Relaxed point defects in Ti4GeSi3 (P21/m)

Each is one defect in a periodic cell, named by the atoms that it adds and removes. Nearby atoms may have rearranged, and its site needn't be the most stable one. Unless it was free, the lattice is the bulk crystal's, which may come from another functional.

One Ti vacancy (Ge12Si36Ti47), relaxed in r2SCAN:
95
Lattice="10.0357 0 -0.004 0 10.948 0 10.0258 21.896 13.1292" pbc="T T T"
Si 3.218 0.912 0.293
Si 8.239 0.912 0.291
Si 3.217 4.565 0.29
Si 8.237 4.561 0.294
Si 3.217 8.207 0.29
Si 8.237 8.212 0.294
Ti 10.657 4.545 1.122
Ti 5.642 4.554 1.117
Ti 5.642 8.219 1.117
Ti 10.657 8.228 1.122
Ti 5.648 11.86 1.102
Ti 10.655 11.86 1.104
Ti 3.184 6.386 2.098
Ti 8.197 6.386 2.1
Ti 3.195 10.031 2.08
Ti 8.207 10.045 2.096
Ti 3.195 13.689 2.08
Ti 8.207 13.675 2.096
Ge 5.784 6.386 2.98
Ge 10.805 6.386 2.963
Ge 5.778 10.064 2.978
Ge 5.778 13.657 2.978
Ge 10.866 10.118 3.083
Ge 10.866 13.603 3.083
Si 4.243 8.215 3.59
Si 9.292 8.229 3.557
Si 4.123 11.86 3.641
Si 9.265 11.86 3.608
Si 4.243 15.506 3.59
Si 9.292 15.492 3.557
Ti 6.891 8.22 4.472
Ti 11.896 8.199 4.484
Ti 6.879 11.86 4.477
Ti 6.891 15.5 4.472
Ti 11.896 15.522 4.484
Ti 4.395 10.017 5.429
Ti 9.367 10.017 5.419
Ti 4.395 13.704 5.429
Ti 9.367 13.704 5.419
Ti 4.359 17.334 5.425
Ti 9.39 17.334 5.402
Si 11.832 13.634 6.189
Si 11.832 21.035 6.189
Si 6.804 13.682 6.29
Si 6.797 17.334 6.276
Si 11.812 17.334 6.298
Si 6.804 20.987 6.29
Si 8.263 11.86 6.844
Si 13.276 11.86 6.796
Si 8.253 15.515 6.842
Si 13.238 15.495 6.843
Si 8.253 19.154 6.842
Si 13.238 19.174 6.843
Ti 10.686 15.497 7.709
Ti 15.685 15.509 7.699
Ti 10.686 19.172 7.709
Ti 15.685 19.159 7.699
Ti 10.685 22.808 7.719
Ti 15.692 22.808 7.712
Ti 8.167 17.334 8.646
Ti 13.185 17.334 8.648
Ti 8.169 20.984 8.646
Ti 13.184 20.994 8.649
Ti 8.169 24.632 8.646
Ti 13.184 24.623 8.649
Si 10.799 17.334 9.535
Si 15.816 17.334 9.532
Si 10.804 20.985 9.538
Si 15.817 20.983 9.537
Si 10.804 24.632 9.538
Si 15.817 24.634 9.537
Ge 9.261 19.16 10.157
Ge 14.275 19.161 10.153
Ge 9.263 22.808 10.158
Ge 14.28 22.808 10.162
Ge 9.261 26.457 10.157
Ge 14.275 26.455 10.153
Ti 11.865 19.16 11.03
Ti 16.881 19.157 11.028
Ti 11.864 22.808 11.027
Ti 16.884 22.808 11.029
Ti 11.865 26.457 11.03
Ti 16.881 26.46 11.028
Ti 9.398 20.986 12.026
Ti 14.416 20.981 12.022
Ti 9.398 24.63 12.026
Ti 14.416 24.636 12.022
Ti 9.391 28.282 12.023
Ti 14.413 28.282 12.019
Si 11.821 24.633 12.841
Si 16.84 24.632 12.838
Si 11.809 28.282 12.847
Si 16.835 28.282 12.842
Si 11.821 31.931 12.841
Si 16.84 31.932 12.838

One Ge vacancy (Ge11Si36Ti48, net moment 1.3 μB), relaxed in r2SCAN:
95
Lattice="10.0357 0 -0.004 0 10.948 0 10.0258 21.896 13.1292" pbc="T T T"
Si 3.239 0.912 0.231
Si 8.241 0.912 0.288
Si 3.232 4.555 0.281
Si 8.239 4.563 0.286
Si 3.232 8.217 0.281
Si 8.239 8.209 0.286
Ti 5.646 4.561 1.102
Ti 10.666 4.561 1.099
Ti 5.646 8.211 1.102
Ti 10.666 8.211 1.099
Ti 5.642 11.86 1.095
Ti 10.671 11.86 1.1
Ti 3.183 6.386 2.087
Ti 8.2 6.386 2.098
Ti 3.183 10.049 2.081
Ti 8.203 10.036 2.097
Ti 3.183 13.672 2.081
Ti 8.203 13.685 2.097
Ge 5.783 6.386 2.971
Ge 10.807 6.386 2.97
Ge 5.789 10.036 2.969
Ge 10.81 10.035 2.969
Ge 5.789 13.684 2.969
Ge 10.81 13.686 2.969
Si 4.243 8.215 3.582
Si 9.264 8.211 3.591
Si 4.246 11.86 3.578
Si 9.269 11.86 3.589
Si 4.243 15.506 3.582
Si 9.264 15.51 3.591
Ti 6.878 8.209 4.485
Ti 11.898 8.21 4.489
Ti 6.885 11.86 4.482
Ti 11.903 11.86 4.48
Ti 6.878 15.512 4.485
Ti 11.898 15.511 4.489
Ti 4.365 10.044 5.413
Ti 9.39 10.038 5.423
Ti 4.365 13.676 5.413
Ti 9.39 13.683 5.423
Ti 4.361 17.334 5.417
Ti 9.385 17.334 5.424
Si 6.796 13.684 6.284
Si 11.825 13.676 6.294
Si 6.789 17.334 6.297
Si 11.82 17.334 6.293
Si 6.796 20.984 6.284
Si 11.825 20.992 6.294
Si 8.248 15.507 6.849
Si 8.248 19.161 6.849
Si 8.241 11.86 6.858
Si 13.286 11.86 6.887
Si 13.271 15.5 6.855
Si 13.271 19.168 6.855
Ti 10.685 15.504 7.711
Ti 15.703 15.488 7.731
Ti 10.685 19.165 7.711
Ti 15.703 19.181 7.731
Ti 10.681 22.808 7.713
Ti 15.692 22.808 7.686
Ti 8.161 17.334 8.649
Ti 13.193 17.334 8.647
Ti 8.122 20.977 8.665
Ti 13.184 20.996 8.662
Ti 8.122 24.639 8.665
Ti 13.184 24.621 8.662
Si 10.801 17.334 9.539
Si 15.815 17.334 9.542
Si 10.787 20.988 9.543
Si 10.787 24.629 9.543
Si 15.693 21.09 9.587
Si 15.693 24.527 9.587
Ge 14.286 19.176 10.146
Ge 14.286 26.44 10.146
Ge 9.257 19.159 10.154
Ge 9.242 22.808 10.157
Ge 9.257 26.458 10.154
Ti 11.869 19.167 11.022
Ti 16.876 19.177 11.012
Ti 11.893 22.808 10.997
Ti 16.858 22.808 11.039
Ti 11.869 26.45 11.022
Ti 16.876 26.44 11.012
Ti 9.396 20.984 12.021
Ti 14.422 20.982 12.01
Ti 9.396 24.633 12.021
Ti 14.422 24.635 12.01
Ti 9.398 28.282 12.021
Ti 14.417 28.282 12.007
Si 11.822 24.63 12.826
Si 16.842 24.635 12.836
Si 11.827 28.282 12.831
Si 16.839 28.282 12.822
Si 11.822 31.935 12.826
Si 16.842 31.93 12.836

One Si vacancy (Ge12Si35Ti48, net moment 1.3 μB), relaxed in r2SCAN:
95
Lattice="10.0357 0 -0.004 0 10.948 0 10.0258 21.896 13.1292" pbc="T T T"
Si 3.245 0.912 0.341
Si 8.239 0.912 0.303
Si 3.23 4.56 0.293
Si 8.241 4.56 0.298
Si 3.23 8.213 0.293
Si 8.241 8.213 0.298
Ti 5.654 4.534 1.138
Ti 10.672 4.558 1.102
Ti 5.654 8.239 1.138
Ti 10.672 8.214 1.102
Ti 5.655 11.86 1.079
Ti 10.67 11.86 1.106
Ti 3.187 6.386 2.099
Ti 8.193 6.386 2.103
Ti 3.168 10.02 2.091
Ti 8.147 10.03 2.12
Ti 3.168 13.701 2.091
Ti 8.147 13.691 2.12
Ge 5.781 6.386 2.976
Ge 10.804 6.386 2.971
Ge 10.789 10.037 2.969
Ge 5.654 10.149 3.029
Ge 5.654 13.572 3.029
Ge 10.789 13.684 2.969
Si 4.259 8.232 3.578
Si 9.26 8.211 3.584
Si 9.252 11.86 3.581
Si 4.259 15.488 3.578
Si 9.26 15.509 3.584
Ti 6.87 8.233 4.461
Ti 11.906 8.219 4.476
Ti 6.891 11.86 4.491
Ti 11.88 11.86 4.477
Ti 6.87 15.488 4.461
Ti 11.906 15.502 4.476
Ti 4.376 10.002 5.445
Ti 9.384 10.039 5.416
Ti 4.376 13.718 5.445
Ti 9.384 13.682 5.416
Ti 4.365 17.334 5.409
Ti 9.383 17.334 5.414
Si 6.803 13.685 6.288
Si 11.817 13.686 6.28
Si 6.797 17.334 6.268
Si 11.816 17.334 6.277
Si 6.803 20.984 6.288
Si 11.817 20.982 6.28
Si 8.251 11.86 6.845
Si 13.284 11.86 6.784
Si 8.246 15.511 6.838
Si 13.27 15.513 6.845
Si 8.246 19.157 6.838
Si 13.27 19.156 6.845
Ti 10.677 15.511 7.706
Ti 15.696 15.511 7.701
Ti 10.677 19.157 7.706
Ti 15.696 19.158 7.701
Ti 10.685 22.808 7.707
Ti 15.693 22.808 7.694
Ti 8.168 17.334 8.645
Ti 13.185 17.334 8.642
Ti 8.174 20.982 8.646
Ti 13.188 20.996 8.629
Ti 8.174 24.634 8.646
Ti 13.188 24.621 8.629
Si 10.801 17.334 9.54
Si 15.816 17.334 9.536
Si 10.806 20.983 9.538
Si 15.824 20.984 9.534
Si 10.806 24.633 9.538
Si 15.824 24.633 9.534
Ge 14.278 19.164 10.149
Ge 14.281 22.808 10.142
Ge 14.278 26.452 10.149
Ge 9.26 19.158 10.16
Ge 9.267 22.808 10.159
Ge 9.26 26.458 10.16
Ti 11.866 19.157 11.032
Ti 16.882 19.155 11.03
Ti 11.872 22.808 11.026
Ti 16.89 22.808 11.024
Ti 11.866 26.46 11.032
Ti 16.882 26.462 11.03
Ti 9.404 20.984 12.027
Ti 14.417 20.994 12.012
Ti 9.404 24.632 12.027
Ti 14.417 24.622 12.012
Ti 9.396 28.282 12.028
Ti 14.414 28.282 12.014
Si 11.833 24.626 12.841
Si 16.842 24.633 12.834
Si 11.825 28.282 12.839
Si 11.833 31.939 12.841
Si 16.842 31.931 12.834
Si 16.83 28.282 12.852
